Relaxed crystal structures

Ti5Ge3 (P63/mcm), relaxed in r2SCAN:
{"group": "P6_3/mcm", "cell": {"a": 7.55, "c": 5.194}, "sites": [["Ti", "4d", "1/3", "2/3", 0], ["Ti", "6g", 0.251, 0, 0.25], ["Ge", "6g", 0.6109, 0, 0.25]]}

Ti3V2Si3 (P63/mcm), relaxed in PBEsol:
{"group": "P6_3/mcm", "cell": {"a": 7.271, "c": 4.889}, "sites": [["Ti", "6g", 0.2451, 0, 0.25], ["V", "4d", "1/3", "2/3", 0], ["Si", "6g", 0.6004, 0, 0.25]]}

Ti5Si3 (P63/mcm), relaxed in r2SCAN:
{"group": "P6_3/mcm", "cell": {"a": 7.445, "c": 5.112}, "sites": [["Ti", "4d", "1/3", "2/3", 0], ["Ti", "6g", 0.2506, 0, 0.25], ["Si", "6g", 0.6081, 0, 0.25]]}

Nd5Bi3 (P63/mcm), relaxed in r2SCAN:
{"group": "P6_3/mcm", "cell": {"a": 9.497, "c": 6.579}, "sites": [["Nd", "4d", "1/3", "2/3", 0], ["Nd", "6g", 0.2492, 0, 0.25], ["Bi", "6g", 0.6147, 0, 0.25]]}

Y5Sb3 (P63/mcm), relaxed in r2SCAN:
{"group": "P6_3/mcm", "cell": {"a": 8.984, "c": 6.331}, "sites": [["Y", "4d", "1/3", "2/3", 0], ["Y", "6g", 0.2488, 0, 0.25], ["Sb", "6g", 0.6129, 0, 0.25]]}

Ca5Sb3 (P63/mcm), relaxed in r2SCAN:
{"group": "P6_3/mcm", "cell": {"a": 9.039, "c": 7.001}, "sites": [["Ca", "4d", "1/3", "2/3", 0], ["Ca", "6g", 0.2522, 0, 0.25], ["Sb", "6g", 0.6114, 0, 0.25]]}

Sr5Sb3 (P63/mcm), relaxed in r2SCAN:
{"group": "P6_3/mcm", "cell": {"a": 9.558, "c": 7.46}, "sites": [["Sr", "4d", "1/3", "2/3", 0], ["Sr", "6g", 0.2536, 0, 0.25], ["Sb", "6g", 0.6102, 0, 0.25]]}

Ba5Sb3 (P63/mcm), relaxed in r2SCAN:
{"group": "P6_3/mcm", "cell": {"a": 10.092, "c": 7.871}, "sites": [["Ba", "4d", "1/3", "2/3", 0], ["Ba", "6g", 0.256, 0, 0.25], ["Sb", "6g", 0.6094, 0, 0.25]]}
